Relaxed structures from a DFT study of these cases:
- the reaction Zr(HCOO)4* + 4 H* (on O) → Zr vacancy holding 4 H + Zr(HCOO)4(g) at a top Zr atom (originally bonded to 6 O) on bare monoclinic ZrO2(-111)
- the reaction Zr* + 4 HCOOH(g) → Zr vacancy holding 4 H + Zr(HCOO)4(g) at a top Zr atom (originally bonded to 6 O) on bare monoclinic ZrO2(-111)
- the etch reaction ZrO2(s) + 4 HCOOH(g) → Zr(HCOO)4(g) + 2 H2O(g) of bulk ZrO2 (P21/c)
- a top Zr atom (originally bonded to 6 O) carrying 4 HCOO (the surface has 4 H on its O atoms) on bare monoclinic ZrO2(-111)
- a top Zr atom (originally bonded to 6 O) carrying 3 HCOO (the surface has 3 H on its O atoms) on bare monoclinic ZrO2(-111)
- the reaction Zr(HCOO)3* + HCOOH(g) → Zr(HCOO)4* + H* (on O) at a top Zr atom (originally bonded to 6 O) on bare monoclinic ZrO2(-111)

They can include metastable forms and reference structures, such as a clean host or a free molecule. Learned potentials proposed many of the starting structures, and made any amorphous part.

A slab (C4H8O80Zr36), relaxed in r2SCAN+rVV10 with the first 36 atoms held:
128
Lattice="11.9703 0 0 -4.9808 11.1149 0 0 0 27.5" pbc="T T F"
O 8.003 3.232 6
O 2.352 6.937 6
O -3.298 10.642 6
O 10.682 0.442 6.446
O 5.031 4.147 6.446
O -0.619 7.852 6.446
O 4.436 0.532 6.537
O -1.214 4.237 6.537
O 5.106 7.942 6.537
O 8.232 0.659 6.926
Zr 9.528 2.347 6.899
O 2.582 4.364 6.926
Zr 3.877 6.052 6.899
O -3.069 8.069 6.926
Zr -1.773 9.757 6.899
O 1.8 2.027 7.142
O 8.12 5.732 7.142
O 2.47 9.437 7.142
Zr 3.832 2.599 7.155
Zr -1.819 6.304 7.155
Zr 4.501 10.009 7.155
Zr 6.307 0.128 7.431
Zr 0.589 0.353 7.428
Zr 0.657 3.833 7.431
Zr 6.909 4.058 7.428
Zr 6.976 7.538 7.431
Zr 1.258 7.763 7.428
O 5.876 2.143 7.948
O 0.226 5.848 7.948
O 6.546 9.553 7.948
O -0.562 2.257 8.149
O 5.758 5.962 8.149
O 0.108 9.667 8.149
O 8.593 3.098 8.498
O 2.943 6.803 8.498
O -2.708 10.508 8.498
O 3.764 2.958 9.131
O -1.889 6.634 9.137
O 4.436 10.375 9.147
O 6.707 0.185 9.523
O 1.047 3.915 9.531
O 7.355 7.621 9.513
O 6.564 4.01 9.737
O 0.923 7.714 9.738
O 0.259 0.334 9.751
Zr 5.556 2.065 10.063
Zr -0.114 5.775 10.087
Zr 6.179 9.501 10.074
O 4.268 0.454 10.214
O 4.906 7.883 10.209
O -1.396 4.175 10.27
Zr 6.047 6.011 10.266
Zr 0.397 9.703 10.278
Zr -0.275 2.331 10.353
Zr 8.606 3.561 10.5
Zr 2.956 7.274 10.499
O -1.577 9.149 10.53
Zr -2.68 11.004 10.458
O 9.753 1.727 10.585
O 4.099 5.436 10.577
Zr -2.826 7.552 10.749
Zr 8.488 0.134 10.816
Zr 2.847 3.852 10.786
O 1.81 1.905 11.102
O 8.086 5.584 11.072
O 2.453 9.284 11.107
O 7.325 1.961 11.298
O 1.646 5.665 11.337
O -4 9.404 11.279
O 4.53 2.891 11.613
O -1.09 6.732 11.646
O 5.233 10.341 11.7
O 6.053 6.53 12.305
O -0.208 2.743 12.426
O 0.36 10.041 12.352
O 8.899 3.654 12.643
O 3.234 7.31 12.632
O -2.376 11.041 12.578
O 8.077 0.029 12.932
O -3.224 7.485 12.854
O 2.619 3.798 12.98
Zr 1.493 1.761 13.194
Zr 7.729 5.456 13.2
Zr 2.161 9.153 13.248
Zr -3.655 9.474 13.346
O 6.475 3.844 13.411
Zr 7.717 2.047 13.488
Zr 1.879 5.743 13.513
O -0.05 5.177 13.598
O 0.295 0.195 13.665
O 5.701 1.388 13.697
Zr 4.579 3.071 13.721
Zr -1.201 7.035 13.729
O 0.881 7.578 13.715
Zr 5.048 7.407 13.815
Zr 5.197 10.771 13.841
O 9.792 1.658 13.945
O 6.46 8.901 13.906
Zr -0.637 10.891 13.857
Zr -1.406 3.649 14.032
O 9.496 5.497 14.177
O -1.789 9.139 14.279
O 3.922 9.122 14.302
O 3.254 1.553 14.378
O 3.719 5.991 14.669
O 0.621 2.785 14.948
O 6.527 6.242 14.871
O 1.046 10.073 14.915
O 8.397 3.336 15.337
H 3.976 5.303 15.331
H 6.225 5.499 15.42
H 1.573 10.703 15.431
O 4.777 3.854 15.643
O 1.75 4.618 15.562
O 7.581 1.336 15.676
C 1.197 3.545 15.818
O -0.854 6.698 15.876
O 5.507 10.781 15.915
C 8.078 2.396 16.134
O -1.102 4.465 16.113
H 4.419 3.424 16.423
C -0.981 5.638 16.543
C 10.733 0.473 16.893
O 10.533 1.678 16.922
H 1.179 3.179 16.852
H 8.208 2.536 17.21
H -0.97 5.753 17.638
H 6.182 11.076 17.777

A slab (C4H8O80Zr36), relaxed in r2SCAN+rVV10 with the first 36 atoms held:
128
Lattice="11.9703 0 0 -4.9808 11.1149 0 0 0 27.5" pbc="T T F"
O 8.003 3.232 6
O 2.352 6.937 6
O -3.298 10.642 6
O 10.682 0.442 6.446
O 5.031 4.147 6.446
O -0.619 7.852 6.446
O 4.436 0.532 6.537
O -1.214 4.237 6.537
O 5.106 7.942 6.537
O 8.232 0.659 6.926
Zr 9.528 2.347 6.899
O 2.582 4.364 6.926
Zr 3.877 6.052 6.899
O -3.069 8.069 6.926
Zr -1.773 9.757 6.899
O 1.8 2.027 7.142
O 8.12 5.732 7.142
O 2.47 9.437 7.142
Zr 3.832 2.599 7.155
Zr -1.819 6.304 7.155
Zr 4.501 10.009 7.155
Zr 6.307 0.128 7.431
Zr 0.589 0.353 7.428
Zr 0.657 3.833 7.431
Zr 6.909 4.058 7.428
Zr 6.976 7.538 7.431
Zr 1.258 7.763 7.428
O 5.876 2.143 7.948
O 0.226 5.848 7.948
O 6.546 9.553 7.948
O -0.562 2.257 8.149
O 5.758 5.962 8.149
O 0.108 9.667 8.149
O 8.593 3.098 8.498
O 2.943 6.803 8.498
O -2.708 10.508 8.498
O 3.77 2.973 9.133
O -1.888 6.639 9.134
O 4.438 10.376 9.143
O 6.706 0.198 9.525
O 1.053 3.913 9.538
O 7.358 7.626 9.508
O 6.567 4.014 9.738
O 0.917 7.712 9.737
O 0.257 0.335 9.76
Zr 5.542 2.074 10.06
Zr -0.103 5.776 10.086
Zr 6.188 9.493 10.061
O 4.258 0.452 10.174
O 4.905 7.884 10.196
O -1.388 4.172 10.26
Zr 6.049 6.015 10.272
Zr 0.391 9.708 10.272
Zr -0.278 2.338 10.379
Zr 8.62 3.584 10.498
Zr 2.956 7.27 10.497
Zr -2.682 11.009 10.461
O 9.747 1.732 10.585
O 4.11 5.432 10.596
O -1.572 9.15 10.55
Zr -2.822 7.549 10.748
Zr 8.48 0.138 10.795
Zr 2.857 3.848 10.804
O 1.804 1.913 11.108
O 8.089 5.6 11.061
O 2.445 9.281 11.081
O 7.325 1.982 11.299
O 1.649 5.665 11.336
O -4.008 9.394 11.286
O 4.518 2.83 11.629
O -1.104 6.706 11.638
O 5.224 10.336 11.683
O 6.073 6.571 12.306
O 0.388 10.134 12.343
O -0.222 2.724 12.475
O 8.929 3.704 12.644
O 3.247 7.333 12.621
O -2.383 11.032 12.567
O 8.033 0.024 12.899
O -3.208 7.479 12.868
O 2.641 3.822 12.994
Zr 1.5 1.769 13.198
Zr 7.753 5.467 13.2
Zr 2.169 9.156 13.218
O 6.455 3.876 13.324
Zr 7.702 2.095 13.399
Zr -3.65 9.482 13.351
Zr 1.867 5.756 13.521
O -0.071 5.163 13.637
O 0.86 7.584 13.62
O 0.295 0.21 13.691
Zr -1.206 7.003 13.726
O 9.702 1.638 13.819
Zr 4.585 3.087 13.778
Zr 5.057 7.42 13.817
Zr 5.187 10.774 13.764
O 6.453 8.948 13.941
Zr -0.633 10.889 13.87
O 5.802 1.424 13.955
Zr -1.41 3.59 14.196
O 3.277 1.519 14.331
O 9.487 5.482 14.271
O -1.786 9.164 14.274
O 3.923 9.151 14.295
O 3.715 6.06 14.681
O 6.585 6.305 14.845
O 0.796 2.864 14.949
O 1.022 9.978 14.914
O 8.351 3.241 15.263
H 3.971 5.342 15.322
O 4.596 3.856 15.625
O 1.767 4.768 15.574
H 6.509 5.727 15.619
H 1.521 10.458 15.581
C 1.342 3.636 15.82
O -0.774 6.851 15.861
O 5.341 11.05 15.894
O 10.65 2.15 16.219
H 5.418 3.895 16.156
O -1.008 4.635 16.22
C 8.083 3.735 16.433
C 10.497 0.984 16.597
C -0.84 5.822 16.583
H 1.42 3.246 16.841
O 6.985 4.126 16.815
H 8.956 3.795 17.098
H 10.503 0.803 17.688
H -0.727 5.99 17.666

A slab (C4H8O80Zr36), relaxed in r2SCAN+rVV10 with the first 36 atoms held:
128
Lattice="11.9703 0 0 -4.9808 11.1149 0 0 0 27.5" pbc="T T F"
O 8.003 3.232 6
O 2.352 6.937 6
O -3.298 10.642 6
O 10.682 0.442 6.446
O 5.031 4.147 6.446
O -0.619 7.852 6.446
O 4.436 0.532 6.537
O -1.214 4.237 6.537
O 5.106 7.942 6.537
O 8.232 0.659 6.926
Zr 9.528 2.347 6.899
O 2.582 4.364 6.926
Zr 3.877 6.052 6.899
O -3.069 8.069 6.926
Zr -1.773 9.757 6.899
O 1.8 2.027 7.142
O 8.12 5.732 7.142
O 2.47 9.437 7.142
Zr 3.832 2.599 7.155
Zr -1.819 6.304 7.155
Zr 4.501 10.009 7.155
Zr 6.307 0.128 7.431
Zr 0.589 0.353 7.428
Zr 0.657 3.833 7.431
Zr 6.909 4.058 7.428
Zr 6.976 7.538 7.431
Zr 1.258 7.763 7.428
O 5.876 2.143 7.948
O 0.226 5.848 7.948
O 6.546 9.553 7.948
O -0.562 2.257 8.149
O 5.758 5.962 8.149
O 0.108 9.667 8.149
O 8.593 3.098 8.498
O 2.943 6.803 8.498
O -2.708 10.508 8.498
O 3.758 2.96 9.129
O -1.893 6.629 9.134
O 4.444 10.387 9.142
O 6.702 0.198 9.521
O 1.046 3.905 9.517
O 7.35 7.619 9.512
O 0.258 0.328 9.726
O 6.562 4.01 9.738
O 0.916 7.704 9.746
Zr 5.554 2.071 10.061
Zr -0.115 5.784 10.077
Zr 6.176 9.487 10.064
O 4.26 0.461 10.198
O 4.896 7.885 10.2
Zr -0.288 2.297 10.267
O -1.38 4.161 10.269
Zr 6.04 6.008 10.272
Zr 0.405 9.702 10.28
Zr 8.618 3.574 10.526
Zr 2.944 7.29 10.527
O -1.581 9.144 10.534
Zr -2.67 11.007 10.469
O 9.775 1.726 10.615
O 4.09 5.438 10.592
Zr -2.832 7.55 10.745
Zr 8.465 0.118 10.812
Zr 2.846 3.853 10.784
O 1.747 1.912 11.128
O 8.082 5.583 11.068
O 2.459 9.295 11.082
O 7.337 1.978 11.286
O -4.006 9.407 11.27
O 1.617 5.634 11.352
O 4.508 2.889 11.605
O -1.11 6.701 11.645
O 5.236 10.341 11.688
O 6.066 6.567 12.298
O 0.357 10.059 12.311
O -0.222 2.865 12.49
H 0.017 3.822 12.538
O 3.225 7.295 12.644
O -2.378 11.051 12.586
O 8.9 3.704 12.691
O -3.242 7.476 12.842
O 8.071 0.046 12.908
O 2.596 3.778 12.987
Zr 1.585 1.728 13.247
Zr 7.737 5.476 13.217
Zr -3.659 9.483 13.334
O 6.449 3.876 13.382
Zr 2.079 9.218 13.353
Zr 7.691 2.074 13.461
Zr 1.872 5.751 13.534
O 0.268 0.249 13.602
O 5.693 1.414 13.634
Zr 4.58 3.076 13.719
O -0.1 5.097 13.655
Zr -1.225 7.03 13.727
O 0.847 7.515 13.653
Zr 5.036 7.428 13.803
Zr 5.172 10.785 13.776
O 9.722 1.681 13.902
O 6.458 8.947 13.941
Zr -0.549 10.84 13.921
O 9.469 5.536 14.295
O -1.828 9.108 14.255
O 3.946 9.155 14.296
O 3.268 1.554 14.424
Zr -1.526 3.63 14.385
O 3.73 5.985 14.654
O 0.988 10.01 14.803
O 6.51 6.263 14.869
O 0.703 2.819 14.981
O 8.356 3.488 15.345
H 3.988 5.311 15.328
H 6.204 5.52 15.415
O 4.806 3.859 15.645
O 1.778 4.684 15.585
O 7.457 1.523 15.704
C 1.268 3.588 15.842
O -0.774 6.861 15.873
O 5.524 11.065 15.889
C 7.917 2.586 16.146
O -1.045 4.665 16.307
O 10.519 2.167 16.363
H 4.473 3.396 16.418
C -0.866 5.867 16.63
C 10.538 0.958 16.655
H 1.283 3.227 16.879
H 7.938 2.794 17.222
H 10.589 0.714 17.732
H -0.765 6.065 17.708

A slab (C4H8O80Zr36), relaxed in r2SCAN+rVV10 with the first 36 atoms held:
128
Lattice="11.9703 0 0 -4.9808 11.1149 0 0 0 27.5" pbc="T T F"
O 8.003 3.232 6
O 2.352 6.937 6
O -3.298 10.642 6
O 10.682 0.442 6.446
O 5.031 4.147 6.446
O -0.619 7.852 6.446
O 4.436 0.532 6.537
O -1.214 4.237 6.537
O 5.106 7.942 6.537
O 8.232 0.659 6.926
Zr 9.528 2.347 6.899
O 2.582 4.364 6.926
Zr 3.877 6.052 6.899
O -3.069 8.069 6.926
Zr -1.773 9.757 6.899
O 1.8 2.027 7.142
O 8.12 5.732 7.142
O 2.47 9.437 7.142
Zr 3.832 2.599 7.155
Zr -1.819 6.304 7.155
Zr 4.501 10.009 7.155
Zr 6.307 0.128 7.431
Zr 0.589 0.353 7.428
Zr 0.657 3.833 7.431
Zr 6.909 4.058 7.428
Zr 6.976 7.538 7.431
Zr 1.258 7.763 7.428
O 5.876 2.143 7.948
O 0.226 5.848 7.948
O 6.546 9.553 7.948
O -0.562 2.257 8.149
O 5.758 5.962 8.149
O 0.108 9.667 8.149
O 8.593 3.098 8.498
O 2.943 6.803 8.498
O -2.708 10.508 8.498
O 3.757 2.956 9.13
O -1.894 6.626 9.133
O 4.443 10.381 9.142
O 6.703 0.198 9.521
O 1.046 3.905 9.517
O 7.346 7.615 9.514
O 0.258 0.329 9.726
O 6.563 4.01 9.735
O 0.913 7.702 9.746
Zr 5.552 2.074 10.065
Zr -0.114 5.782 10.078
Zr 6.176 9.487 10.062
O 4.261 0.461 10.2
O 4.901 7.882 10.221
Zr -0.285 2.298 10.267
O -1.381 4.159 10.267
Zr 6.034 6.005 10.274
Zr 0.405 9.703 10.28
Zr 8.621 3.569 10.523
Zr 2.94 7.288 10.527
O -1.581 9.143 10.533
Zr -2.668 11.008 10.468
O 9.777 1.723 10.611
O 4.083 5.44 10.577
Zr -2.831 7.55 10.741
Zr 8.464 0.117 10.811
Zr 2.85 3.852 10.791
O 1.751 1.911 11.128
O 8.077 5.58 11.068
O 2.456 9.295 11.078
O 7.341 1.978 11.285
O -4.008 9.404 11.265
O 1.614 5.634 11.355
O 4.52 2.905 11.607
O -1.117 6.694 11.646
O 5.239 10.338 11.69
O 6.03 6.508 12.329
O 0.354 10.06 12.311
O -0.219 2.867 12.484
H 0.008 3.826 12.536
O 3.217 7.297 12.642
O -2.377 11.044 12.582
O 8.916 3.704 12.694
O -3.25 7.473 12.836
O 8.072 0.043 12.903
O 2.598 3.786 12.993
Zr 1.581 1.727 13.245
Zr 7.735 5.455 13.201
Zr 2.071 9.218 13.349
Zr -3.659 9.483 13.326
O 6.463 3.861 13.386
Zr 7.689 2.069 13.462
Zr 1.864 5.757 13.541
O 0.265 0.246 13.588
O 5.698 1.403 13.646
O 0.833 7.515 13.643
Zr 4.568 3.067 13.743
O -0.12 5.099 13.658
Zr -1.237 7.023 13.727
Zr 5.023 7.44 13.811
Zr 5.173 10.792 13.773
O 9.73 1.681 13.899
Zr -0.55 10.841 13.925
O 6.461 8.948 13.966
O 9.439 5.541 14.327
O -1.841 9.101 14.259
O 3.946 9.159 14.287
O 3.257 1.542 14.416
Zr -1.528 3.629 14.396
O 3.698 6.051 14.695
O 0.983 9.996 14.803
O 6.553 6.291 14.888
O 0.709 2.817 14.976
H 3.956 5.347 15.338
O 8.356 3.449 15.372
O 4.802 3.871 15.603
O 1.776 4.687 15.571
H 7.068 6.705 15.587
O 7.508 1.452 15.687
H 5.61 4.381 15.741
C 1.303 3.577 15.83
O -0.774 6.859 15.875
O 5.547 11.056 15.887
C 7.952 2.51 16.153
O -1.034 4.662 16.313
O 10.544 2.158 16.361
C -0.84 5.863 16.632
C 10.579 0.949 16.653
H 1.378 3.197 16.856
H 7.983 2.686 17.234
H 10.66 0.706 17.727
H -0.701 6.058 17.707

A slab (C4H8O80Zr36), relaxed in r2SCAN+rVV10 with the first 36 atoms held:
128
Lattice="11.9703 0 0 -4.9808 11.1149 0 0 0 27.5" pbc="T T F"
O 8.003 3.232 6
O 2.352 6.937 6
O -3.298 10.642 6
O 10.682 0.442 6.446
O 5.031 4.147 6.446
O -0.619 7.852 6.446
O 4.436 0.532 6.537
O -1.214 4.237 6.537
O 5.106 7.942 6.537
O 8.232 0.659 6.926
Zr 9.528 2.347 6.899
O 2.582 4.364 6.926
Zr 3.877 6.052 6.899
O -3.069 8.069 6.926
Zr -1.773 9.757 6.899
O 1.8 2.027 7.142
O 8.12 5.732 7.142
O 2.47 9.437 7.142
Zr 3.832 2.599 7.155
Zr -1.819 6.304 7.155
Zr 4.501 10.009 7.155
Zr 6.307 0.128 7.431
Zr 0.589 0.353 7.428
Zr 0.657 3.833 7.431
Zr 6.909 4.058 7.428
Zr 6.976 7.538 7.431
Zr 1.258 7.763 7.428
O 5.876 2.143 7.948
O 0.226 5.848 7.948
O 6.546 9.553 7.948
O -0.562 2.257 8.149
O 5.758 5.962 8.149
O 0.108 9.667 8.149
O 8.593 3.098 8.498
O 2.943 6.803 8.498
O -2.708 10.508 8.498
O 3.78 2.967 9.13
O -1.886 6.646 9.135
O 4.433 10.367 9.15
O 6.708 0.202 9.527
O 1.043 3.914 9.526
O 7.363 7.627 9.512
O 6.568 4.01 9.743
O 0.92 7.723 9.727
O 0.244 0.32 9.753
Zr 5.549 2.07 10.067
Zr -0.111 5.781 10.076
Zr 6.19 9.493 10.069
O 4.256 0.466 10.18
O 4.909 7.878 10.196
O -1.389 4.17 10.262
Zr 6.053 6.01 10.269
Zr 0.394 9.715 10.276
Zr -0.288 2.327 10.374
Zr 8.621 3.571 10.505
Zr 2.957 7.283 10.49
Zr -2.688 11.006 10.46
O 9.74 1.721 10.576
O 4.111 5.434 10.604
O -1.567 9.157 10.557
Zr 8.481 0.126 10.817
Zr 2.831 3.851 10.752
Zr -2.819 7.557 10.758
O 1.788 1.898 11.067
O 8.112 5.593 11.057
O 2.443 9.281 11.091
O 7.323 1.972 11.312
O 1.654 5.681 11.299
O -3.998 9.399 11.296
O 4.523 2.873 11.647
O -1.075 6.726 11.634
O 5.224 10.325 11.698
O 6.121 6.592 12.289
O 0.407 10.182 12.332
O -0.245 2.701 12.466
O 3.21 7.34 12.625
O -2.373 11.073 12.579
O 8.943 3.691 12.653
O 2.5 3.755 12.864
O -3.175 7.478 12.875
O 3.045 11.114 12.932
Zr 1.503 1.776 13.178
Zr 7.799 5.465 13.194
Zr 2.163 9.167 13.244
O 6.471 3.922 13.318
Zr 7.678 2.08 13.427
Zr -3.636 9.483 13.373
Zr 1.95 5.716 13.454
O -0.043 5.157 13.622
O 0.294 0.189 13.701
Zr 4.516 3.328 13.697
Zr -1.156 6.99 13.719
O 0.91 7.56 13.71
O 9.7 1.599 13.83
Zr 5.038 7.286 13.796
Zr 5.201 10.724 13.798
Zr -0.613 11.011 13.834
O 5.771 1.508 13.927
O 6.482 8.877 13.976
O 4.034 5.456 14.129
Zr -1.395 3.576 14.176
O 3.285 1.685 14.294
O -2.452 5.49 14.277
O 3.945 9.057 14.304
O -1.768 9.209 14.279
O 0.8 2.895 14.941
O 6.628 6.265 14.911
O 0.96 10.008 14.922
O 8.373 3.237 15.242
O 1.891 4.76 15.515
H 7.153 6.843 15.475
H 0.666 9.27 15.47
C 1.377 3.665 15.79
O 4.888 3.588 15.889
O -0.749 6.865 15.88
O 5.39 11.023 15.915
H 4.912 4.548 16.008
O 10.667 2.132 16.22
O -0.968 4.643 16.222
H 5.729 3.232 16.32
C 8.124 3.367 16.504
C 10.519 0.967 16.609
C -0.802 5.824 16.593
H 1.414 3.31 16.826
O 7.082 3.032 17.06
H 8.947 3.807 17.082
H 10.511 0.798 17.701
H -0.679 5.984 17.677

A slab (C4H8O80Zr36), relaxed in r2SCAN+rVV10 with the first 36 atoms held:
128
Lattice="11.9703 0 0 -4.9808 11.1149 0 0 0 27.5" pbc="T T F"
O 8.003 3.232 6
O 2.352 6.937 6
O -3.298 10.642 6
O 10.682 0.442 6.446
O 5.031 4.147 6.446
O -0.619 7.852 6.446
O 4.436 0.532 6.537
O -1.214 4.237 6.537
O 5.106 7.942 6.537
O 8.232 0.659 6.926
Zr 9.528 2.347 6.899
O 2.582 4.364 6.926
Zr 3.877 6.052 6.899
O -3.069 8.069 6.926
Zr -1.773 9.757 6.899
O 1.8 2.027 7.142
O 8.12 5.732 7.142
O 2.47 9.437 7.142
Zr 3.832 2.599 7.155
Zr -1.819 6.304 7.155
Zr 4.501 10.009 7.155
Zr 6.307 0.128 7.431
Zr 0.589 0.353 7.428
Zr 0.657 3.833 7.431
Zr 6.909 4.058 7.428
Zr 6.976 7.538 7.431
Zr 1.258 7.763 7.428
O 5.876 2.143 7.948
O 0.226 5.848 7.948
O 6.546 9.553 7.948
O -0.562 2.257 8.149
O 5.758 5.962 8.149
O 0.108 9.667 8.149
O 8.593 3.098 8.498
O 2.943 6.803 8.498
O -2.708 10.508 8.498
O 3.755 2.965 9.114
O -1.886 6.618 9.143
O 4.432 10.367 9.152
O 6.7 0.172 9.522
O 1.024 3.915 9.521
O 7.367 7.607 9.515
O 0.244 0.318 9.728
O 6.567 4.011 9.738
O 0.947 7.739 9.733
Zr 6.194 9.485 10.046
Zr 5.534 2.076 10.092
Zr -0.113 5.78 10.08
O 4.26 0.454 10.223
O 4.922 7.883 10.206
Zr -0.281 2.316 10.319
O -1.388 4.175 10.343
Zr 6.062 5.99 10.281
Zr 0.395 9.709 10.282
Zr -2.688 10.998 10.448
O 9.752 1.708 10.547
Zr 8.592 3.53 10.534
Zr 2.971 7.302 10.492
O -1.586 9.151 10.517
O 4.112 5.456 10.598
Zr 2.839 3.855 10.749
Zr 8.461 0.163 10.819
Zr -2.825 7.548 10.761
O 1.769 1.889 11.069
O 8.126 5.547 11.116
O 2.475 9.325 11.156
O 7.303 1.941 11.272
O 1.673 5.698 11.295
O -4.007 9.41 11.28
O 4.452 2.907 11.596
O -1.032 6.795 11.636
O 5.255 10.344 11.685
O 6.117 6.577 12.305
O -0.283 2.633 12.439
O 0.358 10.024 12.354
O 3.236 7.34 12.633
O -2.397 11.042 12.574
O 8.95 3.474 12.702
O -3.187 7.517 12.841
O 2.451 3.742 12.891
O 8.246 0.164 13.005
O 6.397 3.887 13.147
Zr 1.508 1.743 13.176
Zr 7.743 5.409 13.261
Zr 2.144 9.19 13.292
Zr 2.023 5.744 13.441
Zr -3.616 9.462 13.355
O 5.603 1.471 13.523
O 0.046 5.229 13.527
Zr 7.505 2.108 13.642
O 0.284 0.168 13.742
Zr -1.119 7.118 13.696
Zr 5.262 10.581 13.711
Zr 4.465 3.324 13.761
Zr 5.047 7.236 13.82
O 0.969 7.594 13.792
Zr -0.62 10.994 13.835
Zr -1.271 3.787 13.878
O 6.445 8.896 13.875
O -2.348 5.543 14.011
O 4.015 5.446 14.166
O 3.215 1.626 14.328
O 3.972 9.055 14.31
O -1.755 9.164 14.276
O 9.992 1.727 14.605
O 6.672 6.351 14.841
O 1.077 10.209 14.86
O 0.668 2.845 14.953
O 8.058 3.818 15.08
H 1.646 10.965 15.241
O 7.392 1.194 15.52
O 1.833 4.69 15.5
O 5.157 3.196 15.675
H 6.938 5.957 15.721
C 10.109 1.238 15.809
C 1.334 3.593 15.769
O -0.885 6.632 15.86
O 10.257 0.027 15.965
H 6.688 1.663 15.997
O -1.186 4.4 16.051
H 5.189 3.998 16.205
C 7.894 3.98 16.353
C -1.098 5.58 16.505
H 10.106 1.941 16.648
H 1.46 3.197 16.786
O 7.555 5.032 16.887
H 8.088 3.087 16.966
H -1.209 5.683 17.594

A slab (H4O72Zr35), relaxed in r2SCAN+rVV10 with the first 36 atoms held:
111
Lattice="11.9703 0 0 -4.9808 11.1149 0 0 0 27.5" pbc="T T F"
O 8.003 3.232 6
O 2.352 6.937 6
O -3.298 10.642 6
O 10.682 0.442 6.446
O 5.031 4.147 6.446
O -0.619 7.852 6.446
O 4.436 0.532 6.537
O -1.214 4.237 6.537
O 5.106 7.942 6.537
O 8.232 0.659 6.926
Zr 9.528 2.347 6.899
O 2.582 4.364 6.926
Zr 3.877 6.052 6.899
O -3.069 8.069 6.926
Zr -1.773 9.757 6.899
O 1.8 2.027 7.142
O 8.12 5.732 7.142
O 2.47 9.437 7.142
Zr 3.832 2.599 7.155
Zr -1.819 6.304 7.155
Zr 4.501 10.009 7.155
Zr 6.307 0.128 7.431
Zr 0.589 0.353 7.428
Zr 0.657 3.833 7.431
Zr 6.909 4.058 7.428
Zr 6.976 7.538 7.431
Zr 1.258 7.763 7.428
O 5.876 2.143 7.948
O 0.226 5.848 7.948
O 6.546 9.553 7.948
O -0.562 2.257 8.149
O 5.758 5.962 8.149
O 0.108 9.667 8.149
O 8.593 3.098 8.498
O 2.943 6.803 8.498
O -2.708 10.508 8.498
O 3.77 2.956 9.147
O -1.874 6.65 9.14
O 4.442 10.352 9.134
O 6.685 0.206 9.503
O 1.049 3.92 9.515
O 7.358 7.625 9.518
O 0.253 0.316 9.721
O 6.56 4.014 9.743
O 0.898 7.7 9.733
Zr 5.558 2.067 10.056
Zr -0.123 5.768 10.072
Zr 6.2 9.488 10.055
O 4.248 0.486 10.215
O -1.392 4.16 10.227
O 4.927 7.875 10.243
Zr -0.281 2.29 10.274
Zr 6.048 5.998 10.302
Zr 0.394 9.695 10.28
Zr 8.609 3.591 10.532
Zr 2.955 7.303 10.5
Zr -2.683 11.029 10.509
O 9.745 1.723 10.605
O 4.087 5.429 10.6
O -1.565 9.143 10.6
Zr -2.847 7.552 10.746
Zr 8.442 0.132 10.754
Zr 2.804 3.835 10.769
O 2.436 9.28 11.046
O 1.76 1.908 11.107
O 8.116 5.599 11.07
O 7.297 1.963 11.287
O 1.648 5.675 11.318
O -4.007 9.428 11.285
O 4.594 2.98 11.682
O -1.104 6.62 11.694
O 5.243 10.368 11.664
O -0.244 2.71 12.348
O 0.396 10.208 12.292
O 6.088 6.424 12.36
O 8.793 3.645 12.643
O 3.302 7.34 12.641
O -2.416 11.075 12.667
O 8.075 0.012 12.795
H -1.035 3.025 12.811
O -3.231 7.498 12.803
O 2.478 3.769 12.9
Zr 7.899 5.46 13.315
Zr 2.077 9.252 13.345
Zr 1.473 1.812 13.382
Zr 2.092 5.778 13.398
Zr -3.642 9.481 13.37
Zr 7.758 2.049 13.452
O 0.902 7.569 13.521
Zr 4.578 3.283 13.661
Zr -1.186 7.06 13.689
Zr 5.132 10.706 13.679
O 0.221 0.174 13.759
O 5.776 1.523 13.809
Zr 5.077 7.291 13.84
O 6.587 3.882 13.923
O 6.438 8.874 13.889
Zr -0.511 10.976 13.89
O 0.273 5.397 14.324
O 3.951 5.422 14.3
O -1.767 9.073 14.257
O 3.957 9.123 14.342
O 9.392 1.346 14.42
O 3.354 1.752 14.358
O -2.446 5.728 14.422
H 0.102 4.479 14.629
O 0.987 10.059 14.79
O 0.593 2.711 14.959
O 6.629 6.367 14.968
H -0.252 2.362 15.268
H 6.384 5.602 15.501
